Relaxed structures: amorphous SiO2/HfO2 with an oxide layer of 50% Sr and 50% Tc

Each slab has the added oxide between SiO2 below and HfO2 above. Learned potentials melted, quenched and relaxed it. DFT then relaxed only its middle, for up to 12 steps.

A slab (Hf24O114Si24Sr4Tc4), relaxed in r2SCAN:
170
Lattice="10.5 0 0 0 10.5 0 0 0 31" pbc="T T F"
O 0.84 8.941 5.314
O 9.098 7.178 5.556
O 5.346 7.885 5.633
O 3.725 9.862 5.577
O 8.989 4.465 5.819
O 6.382 10.398 5.768
O 1.665 0.791 5.881
O 8.192 1.866 5.974
O 2.261 3.598 6.045
O 4.191 5.452 6.009
O 6.791 5.821 6.034
Si 2.143 9.735 6.018
Si 9.937 8.491 6.093
Si 5.168 9.394 6.201
O 8.937 9.77 6.183
Si 8.383 5.905 6.303
Si 5.375 6.476 6.432
Si 7.77 0.373 6.482
Si 1.586 2.216 6.643
Si 9.028 3.075 6.67
O 0.037 2.566 6.849
Si 2.922 4.879 6.837
O 1.899 6.135 7.076
O 2.336 8.826 7.379
O 10.449 7.977 7.548
O 5.347 9.317 7.829
O 8.534 5.994 7.928
Si 1.474 7.513 7.856
O 2.355 1.893 8.029
O 5.153 6.781 8.029
O 7.542 0.557 8.077
O 8.458 3.424 8.168
O 3.437 4.273 8.268
Si 5.214 8.133 8.944
Si 8.52 4.809 9.039
Si 2.932 2.97 9.083
Si 7.49 10.093 9.426
O 1.596 7.284 9.454
O 6.718 8.628 9.551
O 9.081 9.868 9.649
O 9.88 4.83 9.9
O 4.003 2.181 10.024
O 1.72 3.384 10.053
O 7.309 5.014 10.11
O 4.194 8.069 10.13
O 0.47 1.091 10.522
O 6.972 0.466 10.725
Si 10.061 10.271 10.861
Si 1.225 7.567 11.015
O 0.334 8.897 11.13
Si 1.085 2.429 11.199
O 3.708 10.311 11.294
Si 3.759 1.409 11.432
Si 10.167 4.941 11.493
Si 3.843 8.72 11.578
Si 7.27 5.209 11.742
O 0.638 6.215 11.685
O 2.485 7.96 11.947
O 0.195 3.484 12.035
O 9.218 0.285 12.132
O 2.336 1.901 12.118
O 6.679 6.654 12.139
Si 7.61 0.258 12.233
O 6.472 3.944 12.346
O 8.795 5.193 12.288
O 4.797 1.876 12.542
O 4.872 8.385 12.736
O 7.261 9.269 12.731
Si 6.386 7.952 13.078
O 7.205 1.491 13.195
Si 6.069 2.656 13.232
O 0.575 9.7 13.966
O 5.005 5.446 14.357
O 3.239 9.838 14.513
O 6.623 7.675 14.641
O 5.511 2.987 14.686
Sr 3.195 1.92 14.76
Tc 1.743 9.15 15.043
O 1.714 7.44 15.111
O 9.23 7.266 15.196
O 7.254 5.3 15.454
O 0.794 2.067 15.565
Tc 5.089 4.729 15.899
Tc 7.795 6.888 15.931
O 9.038 0.405 16.108
O 3.441 4.116 16.14
O 1.417 9.898 16.59
Tc 10.019 1.67 16.657
O 8.943 3.038 16.843
O 5.121 6.156 16.935
O 3.63 1.253 17.017
O 5.842 3.579 17.102
O 7.246 8.105 17.131
O 3.454 8.242 17.323
Sr 1.956 6.244 17.43
O 8.576 6.057 17.482
Hf 3.221 10.046 18.018
O 0.066 1.267 18.218
Hf 4.057 2.873 18.226
O 0.438 4.393 18.41
O 0.228 7.706 18.495
Hf 5.228 7.771 18.496
Sr 7.015 0.881 18.553
Hf 9.038 4.384 18.615
O 5.11 9.764 18.619
O 3.337 4.608 18.849
Hf 8.831 7.636 19.082
O 2.449 2.263 19.42
O 5.288 2.183 19.471
O 6.78 6.943 19.516
O 8.311 2.821 19.617
O 8.067 9.462 19.582
O 1.959 9.874 19.596
O 3.986 7.405 19.907
Hf 1.707 4.136 20.042
O 8.887 5.743 20.091
O 1.731 6.153 20.156
Hf 1.258 8.064 20.343
Hf 1.284 1.083 20.637
O 9.899 8.22 20.917
O 0.281 2.984 20.951
O 9.944 0.575 21.276
O 5.324 5.4 21.366
Hf 7.179 6.03 21.356
Hf 8.884 2.486 21.548
Hf 3.493 6.224 21.529
Hf 8.515 9.64 21.558
Sr 4.994 2.845 21.738
O 2.686 4.383 21.846
O 7.522 0.949 21.952
O 7.669 4.136 22.027
O 2.308 7.824 22.049
O 7.458 7.899 22.047
O 2.407 0.958 22.079
O 3.68 2.605 23.709
O 8.929 2.616 23.701
O 3.682 6.111 23.708
O 8.932 6.102 23.701
O 3.678 9.607 23.709
O 8.926 9.604 23.7
O 1.154 2.609 23.895
O 6.402 2.609 23.896
O 1.157 6.11 23.9
O 6.405 6.108 23.894
O 1.152 9.609 23.895
O 6.401 9.609 23.896
Hf 2.272 0.858 24.191
Hf 7.518 0.859 24.184
Hf 2.274 4.358 24.192
Hf 7.525 4.358 24.186
Hf 2.273 7.86 24.193
Hf 7.521 7.859 24.183
Hf 4.94 2.607 25.291
Hf 10.187 2.608 25.285
Hf 4.942 6.107 25.289
Hf 10.186 6.106 25.287
Hf 4.936 9.607 25.292
Hf 10.185 9.607 25.284
O 8.895 0.86 25.649
O 0.835 0.858 25.713
O 3.645 0.857 25.663
O 6.088 0.858 25.716
O 0.839 4.356 25.715
O 3.651 4.36 25.661
O 6.092 4.357 25.714
O 8.898 4.36 25.662
O 0.837 7.859 25.717
O 3.648 7.86 25.665
O 6.09 7.857 25.713
O 8.896 7.855 25.653

A slab (Hf24O114Si24Sr4Tc4), relaxed in r2SCAN:
170
Lattice="10.5 0 0 0 10.5 0 0 0 31" pbc="T T F"
O 9.739 0.756 5.343
O 1.187 9.284 5.472
O 9.006 8.667 5.67
O 8.738 3.546 5.769
O 8.251 6.157 5.754
Si 10.173 9.781 5.929
O 2.245 6.961 6.129
O 3.973 8.956 6.071
O 6.047 0.08 6.187
Si 9.345 2.083 6.253
O 5.645 2.652 6.279
O 3.972 4.904 6.278
O 6.487 8.022 6.34
Si 2.411 8.58 6.344
Si 8.047 7.609 6.467
Si 8.325 4.835 6.691
Si 5.438 9.182 6.747
O 3.032 2.526 6.797
O 0.265 2.458 6.919
Si 4.377 3.445 6.91
Si 6.451 1.424 6.991
O 8.058 1.578 7.113
Si 2.793 5.747 7.057
O 1.712 4.614 7.529
O 6.914 4.845 7.538
O 10.213 9.863 7.55
Si 1.647 2.975 7.551
O 9.506 5.06 7.803
O 2.159 9.079 7.88
O 8.411 7.379 8.076
O 3.34 6.514 8.37
O 5.422 9.258 8.39
O 5.941 1.275 8.524
O 4.755 3.789 8.471
O 0.404 7.352 8.473
Si 0.667 8.96 8.493
Si 9.608 6.411 8.702
Si 6.05 4.673 8.919
O 1.731 2.239 8.981
Si 6.166 10.393 9.326
O 7.777 10.319 9.546
O 5.555 6.105 9.634
O 7.08 3.865 9.825
Si 3.89 6.314 9.87
O 0.941 9.195 10.086
O 9.305 6.059 10.236
O 10.059 1.175 10.321
Si 0.778 2.289 10.339
O 0.09 3.755 10.487
O 3.25 7.581 10.649
Si 8.601 0.523 10.821
O 3.644 4.989 10.796
O 5.528 10.247 10.795
Si 2.107 8.706 11.158
O 7.678 1.801 11.336
Si 7.28 3.359 11.344
Si 9.827 4.931 11.343
O 3.017 10.014 11.392
O 1.865 2.132 11.547
Sr 6.548 7.861 11.93
O 8.623 9.838 11.894
O 5.848 3.701 12.033
O 8.452 4.278 11.984
Si 4.456 10.33 12.042
Si 4.561 4.682 12.173
O 0.185 5.674 12.422
O 1.463 8.226 12.527
O 4.249 1.35 12.592
Si 2.923 2.258 12.76
O 4.859 6.096 12.834
O 10.11 1.6 12.983
O 3.422 3.8 12.999
O 5.056 9.291 13.095
Sr 2.142 6.125 13.538
Sr 10.005 9.182 13.648
O 2.144 1.784 14.135
O 0.618 3.881 14.126
Tc 0.318 2.241 14.369
O 6.767 0.779 15.165
O 8.145 8.32 15.262
O 0.466 0.4 15.425
O 9.447 2.297 15.479
Sr 5.249 9.043 15.511
O 2.94 9.474 15.695
O 0.47 8.509 16.169
Si 1.511 9.789 16.231
O 5.506 2.914 16.287
O 2.874 4.602 16.413
Tc 6.423 1.565 16.63
Hf 9.105 8.264 16.902
O 0.813 2.996 17.023
Hf 10.037 1.258 17.252
O 7.887 2.036 17.428
O 5.448 0.365 17.51
O 5.234 7.438 17.463
O 8.836 10.161 17.638
O 1.35 0.122 17.66
Tc 1.756 4.367 17.659
O 0.997 5.855 17.732
O 8.911 6.599 17.889
O 5.046 4.784 18.248
Tc 5.026 6.353 18.794
O 2.651 3.837 19.071
O 10.185 1.432 19.218
O 7.312 3.874 19.244
O 3.313 6.586 19.159
O 10.27 4.178 19.34
Hf 8.634 5.316 19.426
O 6.749 6.446 19.444
O 6.88 9.201 19.425
O 3.238 9.272 19.439
O 10.345 9.392 19.643
Hf 5.045 10.382 19.656
Hf 1.617 0.101 19.776
Hf 8.481 0.118 19.863
O 3.638 1.291 19.911
O 6.543 1.2 19.956
O 8.727 6.876 20.832
O 4.979 6.969 20.799
Hf 6.947 2.949 20.916
Hf 10.323 2.93 20.909
O 1.422 6.883 20.921
Hf 3.117 7.871 20.93
O 1.456 1.641 21.038
Hf 3.135 2.981 20.98
Hf 6.871 7.923 20.96
Hf 10.364 8.011 21.076
O 8.66 1.659 21.156
O 5.03 3.716 21.345
O 5.135 9.448 21.429
O 1.546 4.087 21.523
O 8.589 4.213 21.455
O 1.631 9.405 21.471
O 8.486 9.373 21.469
O 3.318 2.945 23.105
O 6.806 2.942 23.108
O 10.293 2.944 23.102
O 3.328 8.197 23.098
O 6.818 8.194 23.103
O 10.308 8.195 23.101
O 3.313 0.224 23.291
O 6.812 0.224 23.3
O 10.309 0.223 23.294
O 3.316 5.471 23.301
O 6.812 5.473 23.306
O 10.31 5.47 23.3
Hf 1.56 4.364 23.585
Hf 5.063 4.359 23.594
Hf 8.557 4.358 23.591
Hf 1.562 9.613 23.578
Hf 5.064 9.609 23.582
Hf 8.559 9.609 23.584
Hf 3.31 1.695 24.686
Hf 6.808 1.696 24.693
Hf 10.305 1.696 24.685
Hf 3.318 6.95 24.686
Hf 6.816 6.949 24.693
Hf 10.314 6.947 24.686
O 1.569 8.247 25.049
O 5.055 0.549 25.109
O 8.56 0.549 25.111
O 1.559 0.555 25.103
O 1.552 2.994 25.052
O 5.057 2.992 25.071
O 8.551 2.993 25.069
O 1.565 5.808 25.109
O 5.063 5.804 25.117
O 8.567 5.802 25.115
O 5.069 8.246 25.061
O 8.564 8.245 25.063

A slab (Hf24O114Si24Sr4Tc4), relaxed in r2SCAN:
170
Lattice="10.5 0 0 0 10.5 0 0 0 31" pbc="T T F"
O 0.157 7.94 5.433
O 8.508 2.124 5.465
O 2.84 7.321 5.515
O 8 7.351 5.476
O 0.565 1.267 5.62
O 2.162 9.77 5.629
O 5.884 2.443 5.705
O 5.411 6.386 5.68
O 3.276 1.653 5.836
O 7.429 4.682 5.833
O 9.048 9.944 5.831
Si 1.643 8.293 6.012
Si 9.534 1 6.098
Si 7.337 3.072 6.139
Si 9.2 8.319 6.082
Si 1.981 0.748 6.245
Si 6.974 6.236 6.152
Si 3.934 6.487 6.375
O 3.195 5.057 6.6
Si 4.66 1.943 6.654
O 4.979 0.571 7.47
O 1.437 8.235 7.609
O 9.583 1.3 7.702
O 7.467 2.858 7.747
O 4.41 3.12 7.744
O 9.196 7.953 7.685
O 7.012 6.582 7.753
O 4.149 7.168 7.816
O 1.915 0.639 7.89
Si 3.121 4.091 7.888
O 1.792 3.168 8.02
O 7.395 0.229 8.317
Si 8.22 1.629 8.505
Si 5.835 0.018 8.723
Si 8.152 7.243 8.713
Si 1.863 1.843 8.982
O 5.268 9.045 9.094
O 3.061 4.978 9.234
Si 1.294 8.414 9.179
Si 4.192 7.849 9.276
O 8.64 6.06 9.697
O 7.569 8.378 9.717
O 2.815 8.602 9.706
O 0.675 7.053 9.818
O 0.323 9.572 9.815
O 3.224 1.954 9.92
O 8.648 1.886 10.041
O 0.682 1.97 9.995
O 5.735 0.87 10.068
O 4.405 6.688 10.449
O 5.629 3.317 10.838
Si 3.312 5.455 10.76
Si 9.977 1.961 11.038
Si 4.14 2.636 11.077
Si 8.444 5.866 11.303
Si 7.449 8.527 11.33
Si 0.745 6.868 11.438
Si 10.361 9.547 11.391
O 3.451 4.033 11.576
O 7.793 4.437 11.562
Si 5.941 0.67 11.654
O 2.128 6.096 11.674
O 8.854 9.143 11.77
O 10.349 0.569 11.924
O 7.397 7.004 11.888
O 6.31 9.592 11.88
Si 6.744 3.323 12.024
O 9.919 6.093 11.956
O 0.777 8.384 12.089
O 4.532 1.401 12.154
O 7.149 1.676 12.155
O 9.894 3.031 12.171
O 6.406 3.616 13.593
O 3.583 7.855 13.93
Sr 9.087 1.958 14.056
O 4.019 3.684 14.281
O 6.219 1.331 14.739
O 6.042 8.327 15.04
Tc 5.402 2.782 15.093
O 8.67 4.462 15.247
O 0.909 4.845 15.258
Tc 4.426 8.005 15.337
Hf 2.42 3.352 15.526
O 1.298 1.861 15.673
O 4.058 2.03 16.059
O 3.723 9.301 16.198
Tc 9.96 4.909 16.274
O 8.566 1.601 16.404
O 6.179 3.629 16.352
O 4.251 6.543 16.36
O 9.726 6.473 16.901
O 9.462 9.756 17.218
O 2.691 4.144 17.284
O 6.678 10.475 17.375
Sr 2.432 0.585 17.517
Tc 8.279 0.43 17.623
O 10.078 3.799 17.567
Hf 3.467 5.776 18.114
O 2.068 7.006 18.657
O 8.596 1.597 18.993
Sr 9.978 8.088 19.023
Sr 6.358 3.069 19.187
O 4.245 1.713 19.342
O 1.242 1.815 19.439
O 7.826 6.936 19.439
O 4.73 7.017 19.352
O 1.538 9.63 19.434
O 4.301 4.503 19.464
O 7.97 9.639 19.486
O 8.411 4.27 19.61
O 1.255 4.389 19.682
O 4.699 9.536 19.653
Hf 10.049 3.157 19.861
Hf 2.856 2.975 20.047
Hf 6.429 8.249 19.989
Hf 3.055 8.363 19.971
O 10.05 6.692 20.95
O 6.492 1.471 20.976
Hf 8.172 5.684 21.016
Hf 1.119 0.354 21.088
Hf 8.204 0.36 21.136
Hf 4.705 0.53 21.07
O 9.865 1.611 21.174
Hf 4.765 5.63 21.194
Hf 1.18 5.67 21.24
O 2.893 6.819 21.269
O 2.882 1.566 21.48
O 6.363 4.377 21.47
O 6.35 6.904 21.473
O 9.981 9.62 21.537
O 10.026 4.242 21.617
O 2.913 9.541 21.618
O 6.485 9.527 21.61
O 3.001 4.28 21.651
O 4.694 0.211 23.249
O 8.191 0.207 23.25
O 8.194 5.456 23.249
O 1.197 0.204 23.253
O 1.196 5.455 23.253
O 4.693 5.462 23.251
O 1.194 2.926 23.445
O 4.693 2.934 23.443
O 8.195 2.929 23.445
O 1.194 8.176 23.447
O 4.694 8.184 23.45
O 8.194 8.179 23.44
Hf 2.943 4.047 23.735
Hf 6.444 4.048 23.732
Hf 9.945 4.043 23.735
Hf 2.942 9.296 23.737
Hf 6.444 9.298 23.733
Hf 9.944 9.293 23.732
Hf 1.193 1.457 24.837
Hf 4.693 1.461 24.833
Hf 8.192 1.458 24.835
Hf 1.193 6.707 24.838
Hf 4.693 6.71 24.838
Hf 8.193 6.709 24.832
O 2.945 0.165 25.21
O 6.444 0.166 25.208
O 9.942 0.163 25.203
O 2.945 5.415 25.209
O 6.444 5.415 25.206
O 9.944 5.413 25.206
O 2.943 2.607 25.261
O 6.442 2.608 25.258
O 9.943 2.605 25.264
O 2.941 7.856 25.265
O 6.447 7.858 25.26
O 9.941 7.856 25.261

A slab (Hf24O114Si24Sr4Tc4), relaxed in r2SCAN:
170
Lattice="10.5 0 0 0 10.5 0 0 0 31" pbc="T T F"
O 2.934 7.616 5.268
O 2.021 5.082 5.422
O 2.283 10.496 5.636
O 10.009 3.853 5.787
O 4.697 5.555 5.827
O 1.854 2.555 6.042
O 7.084 4.106 6.043
Si 3.159 6.142 5.952
Si 1.091 3.98 6.22
Si 2.674 8.983 6.15
O 6.705 0.15 6.401
Si 2.622 1.268 6.62
O 4.266 1.364 6.608
Si 8.585 3.684 6.634
O 9.384 10.019 6.597
Si 6.032 5.204 6.716
O 4.204 9.258 6.728
Si 5.177 0.056 7.007
O 8.49 2.088 6.977
O 6.965 6.523 6.97
O 1.292 8.655 6.982
Si 8.154 0.487 7.128
O 9.471 7.399 7.2
Si 10.236 8.835 7.393
O 2.877 6.383 7.54
O 1.141 4.42 7.787
O 8.774 4.814 7.814
Si 8.352 6.4 7.832
O 2.164 1.002 8.18
O 5.543 4.683 8.19
Si 2.068 5.465 8.603
O 5.476 10.496 8.57
O 8.065 0.122 8.706
O 10.206 9.215 8.974
O 3.189 4.638 9.444
O 8.002 6.762 9.355
O 1.156 6.424 9.518
Si 4.808 4.748 9.614
Si 2.359 1.086 9.782
Si 9.047 10 9.84
Si 5.258 0.36 10.108
O 3.903 1.249 10.202
O 1.589 2.419 10.315
O 5.067 6.146 10.401
O 1.907 10.157 10.433
O 5.39 3.569 10.513
O 9.648 0.646 10.81
O 6.428 1.229 10.8
O 8.29 8.909 10.796
Si 8.257 7.281 10.851
O 5.113 9.469 10.914
Si 0.742 6.456 11.083
O 9.687 6.74 11.359
Si 6.305 2.675 11.541
O 0.999 4.899 11.551
Si 1.419 3.323 11.661
O 1.532 7.759 11.733
Si 5.536 6.365 11.932
O 7.129 6.728 11.886
Si 1.812 9.378 11.862
O 7.616 3.33 12.061
Si 10.111 0.9 12.363
O 2.854 3.413 12.399
O 0.344 2.412 12.511
Si 4.784 9.173 12.476
O 4.768 7.572 12.646
O 3.198 9.642 12.7
O 0.679 10.184 12.7
O 5.046 5.093 12.834
O 5.231 2.474 12.854
Si 4.237 3.736 13.149
O 8.979 0.897 13.465
O 5.68 9.937 13.536
O 9.979 5.301 13.921
Sr 8.566 3.174 14.182
Sr 4.054 0.829 14.639
O 3.796 3.609 14.713
O 9.244 7.794 14.875
Sr 7.786 10.01 14.927
Tc 9.88 6.278 15.31
O 3.694 8.759 15.545
O 5.882 4.743 15.629
O 6.167 7.645 15.846
O 1.004 6.377 16.004
O 7.408 2.179 16.078
O 2.099 0.748 16.166
O 10.068 10.187 16.204
O 10.432 2.412 16.416
Tc 4.63 3.96 16.444
O 8.839 5.48 16.375
O 5.668 10.254 16.362
Tc 5.042 8.65 16.592
O 4.519 2.258 16.678
Tc 0.552 0.895 16.873
O 3.325 4.945 17.078
O 3.823 7.679 17.788
Hf 7.215 2.362 17.946
Hf 1.96 6.584 17.868
O 5.646 3.982 18.119
O 1.098 8.252 18.175
O 8.465 8.401 18.207
O 8.549 0.835 18.286
O 5.861 8.78 18.406
O 0.753 0.785 18.622
O 6.044 0.982 18.884
O 0.384 5.801 18.894
O 8.568 3.255 19.226
Hf 7.542 9.821 19.216
Hf 9.994 7.86 19.332
O 3.369 2.909 19.715
O 3.076 6.249 19.652
Hf 4.503 8.033 19.725
Hf 4.691 4.526 19.912
O 3.821 9.926 19.91
Hf 9.636 1.366 20.035
O 0.506 3.016 19.957
O 5.714 6.313 20.078
O 9.716 9.692 20.102
Hf 4.554 1.257 20.21
Hf 9.721 4.61 20.165
O 8.688 6.448 20.345
O 5.897 3.288 20.806
O 6.744 8.793 20.94
O 7.955 0.651 20.967
O 0.821 7.661 21.003
Sr 1.614 9.896 21.253
Hf 1.962 3.013 21.356
Hf 2.137 6.376 21.511
Hf 7.059 6.825 21.501
O 3.065 1.368 21.739
O 3.475 4.615 21.655
O 3.898 7.749 21.736
O 0.168 1.382 21.849
O 0.755 4.811 21.771
O 5.533 0.947 21.923
O 8.711 4.048 21.916
Hf 6.927 3.258 22.612
Hf 6.953 10.196 22.647
O 6.104 5.304 22.683
O 8.486 6.55 23.031
O 6.442 7.95 23.305
O 2.915 9.759 23.304
O 7.783 1.616 23.365
O 2.551 3.115 23.429
O 2.769 6.374 23.444
O 0.426 9.734 23.427
Hf 4.127 1.122 23.566
Hf 9.732 0.98 23.718
O 5.175 2.941 23.718
Hf 4.069 4.735 23.743
Hf 9.766 4.802 23.683
O 0.312 6.593 23.681
Hf 4.358 8.159 23.752
O 10.421 2.898 23.922
O 5.354 10.083 23.99
Hf 9.428 8.102 24.088
O 8.425 9.896 24.086
O 7.856 4.315 24.463
Hf 6.983 6.179 24.542
O 4.988 6.326 24.804
Hf 1.734 9.832 25.016
Hf 1.558 2.947 25.123
Hf 1.672 6.485 25.142
O 2.946 1.164 25.229
O 0.442 0.982 25.41
O 3.027 8.21 25.382
O 2.938 4.59 25.451
O 0.462 4.773 25.463
O 8.258 7.306 25.494
O 0.5 8.242 25.567

A slab (Hf24O114Si24Sr4Tc4), relaxed in r2SCAN:
170
Lattice="10.5 0 0 0 10.5 0 0 0 31" pbc="T T F"
O 0.076 7.246 5.218
O 2.615 6.814 5.394
O 7.717 6.801 5.748
O 3.907 4.44 5.799
O 5.443 2.107 5.885
O 6.523 4.466 5.936
O 1.752 9.341 5.86
O 3.986 0.092 6.045
O 5.176 6.732 6.037
Si 1.427 7.761 5.97
Si 9.23 7.217 6.148
Si 3.738 6.014 6.227
O 6.92 10.473 6.231
O 9.103 8.836 6.333
Si 5.208 3.607 6.362
Si 6.545 5.991 6.504
Si 5.449 0.635 6.564
Si 2.524 10.424 6.792
O 1.488 1.186 7.018
Si 8.323 10.082 7.001
O 9.348 0.839 7.203
O 10.342 3.313 7.232
O 9.539 5.99 7.192
O 1.266 7.563 7.587
Si 0.108 1.765 7.712
O 3.376 6.123 7.812
O 5.057 3.62 7.978
Si 10.142 4.735 8.012
O 5.37 0.556 8.184
O 6.45 5.825 8.154
O 2.964 9.984 8.311
O 7.96 9.428 8.428
O 1.083 5.178 8.623
Si 2.001 6.512 8.583
Si 5.653 4.68 9.042
Si 4.172 0.146 9.19
O 0.472 1.847 9.244
O 9.189 4.396 9.308
O 3.573 1.468 9.92
Si 8.755 9.316 9.938
O 4.337 5.035 10.036
O 1.865 7.124 10.06
O 9.861 8.068 10.094
O 6.673 4.234 10.184
O 4.657 9.613 10.327
O 9.551 0.167 10.49
Si 0.039 1.454 10.729
Si 9.435 4.33 10.923
Si 0.429 7.107 10.873
O 7.583 9.011 10.953
O 10.455 5.578 11.16
O 9.876 2.816 11.341
Si 3.018 1.625 11.44
O 1.433 1.201 11.542
O 6.546 6.693 11.507
Si 3.963 4.65 11.574
Si 6.736 5.099 11.583
O 3.227 3.212 11.796
Si 4.436 9.563 11.949
O 8.234 4.673 11.998
Si 7.079 8.116 12.22
O 3.891 0.574 12.347
O 3.11 5.818 12.328
O 3.274 8.505 12.279
O 5.404 4.573 12.421
O 0.902 7.536 12.374
O 5.762 9.009 12.679
Si 2.463 7.27 12.887
O 8.143 7.783 13.321
O 7.718 2.332 14.03
O 9.579 4.319 14.543
O 2.398 7.113 14.457
Sr 9.964 6.893 14.567
Sr 4.269 5.273 14.801
Tc 8.204 3.497 15.135
O 4.798 2.756 15.331
O 6.935 4.638 15.361
O 5.461 7.295 15.638
O 3.463 9.287 15.596
O 2.349 4.352 15.666
O 0.741 8.672 15.951
Tc 2.356 8.38 16.467
O 8.598 2.697 16.659
O 8.028 7.542 16.656
O 0.309 5.843 16.764
Tc 4.707 2.252 16.948
Si 1.788 5.221 16.865
O 2.814 6.674 16.956
Tc 6.344 7.484 17.084
O 6.066 1.18 17.245
O 3.218 1.479 17.222
Sr 0.825 1.924 17.949
O 5.858 8.916 17.867
O 4.974 3.588 17.982
O 2.371 9.163 18.001
O 6.048 6.131 18.097
O 2.099 4.398 18.224
O 9.33 0.561 18.448
Hf 7.721 1.62 18.521
Sr 9.615 6.997 18.482
O 7.842 3.352 19.447
O 0.947 0.562 19.943
O 0.429 3.197 19.905
O 0.458 8.527 19.925
O 4.076 0.391 19.968
O 7.241 0.475 19.954
O 4.109 8.353 20.041
O 7.733 8.511 19.976
Hf 5.962 4.665 20.093
O 4.057 5.479 20.059
O 0.441 5.74 20.129
O 7.83 5.762 20.078
Hf 2.166 4.538 20.258
Hf 2.392 9.627 20.339
Hf 9.354 9.856 20.314
Hf 5.794 9.575 20.428
Hf 9.343 4.256 20.642
O 5.364 2.97 20.756
O 2.521 2.89 21.336
Hf 4.19 1.614 21.598
Hf 0.655 1.797 21.602
Hf 4.085 6.969 21.559
Hf 7.694 7.114 21.624
Hf 0.55 7.148 21.662
O 5.881 8.072 21.791
O 2.326 8.172 21.763
O 9.366 8.259 21.846
O 9.667 0.358 21.925
O 5.924 5.567 21.9
O 2.405 0.366 22.043
O 9.589 3.014 22.038
O 2.319 5.668 21.991
O 5.623 0.217 22.052
O 9.373 5.726 22.109
O 0.647 1.549 23.726
O 4.138 1.549 23.725
O 7.644 1.544 23.723
O 0.65 6.796 23.707
O 4.133 6.797 23.708
O 7.644 6.79 23.705
O 0.645 4.267 23.919
O 4.145 4.268 23.919
O 7.645 4.262 23.909
O 0.648 9.521 23.909
O 4.144 9.521 23.909
O 7.645 9.517 23.902
Hf 2.396 0.14 24.206
Hf 5.896 0.134 24.201
Hf 9.397 0.134 24.202
Hf 2.395 5.384 24.197
Hf 5.896 5.378 24.192
Hf 9.395 5.378 24.192
Hf 0.645 2.797 25.313
Hf 4.145 2.798 25.312
Hf 7.645 2.795 25.309
Hf 0.647 8.044 25.293
Hf 4.144 8.046 25.294
Hf 7.646 8.043 25.288
O 2.394 1.502 25.688
O 5.896 1.499 25.679
O 9.395 1.497 25.681
O 2.395 3.946 25.732
O 5.899 3.944 25.731
O 9.392 3.942 25.73
O 5.894 6.75 25.659
O 9.397 6.747 25.66
O 2.394 6.752 25.672
O 2.396 9.194 25.725
O 5.897 9.19 25.72
O 9.394 9.187 25.718
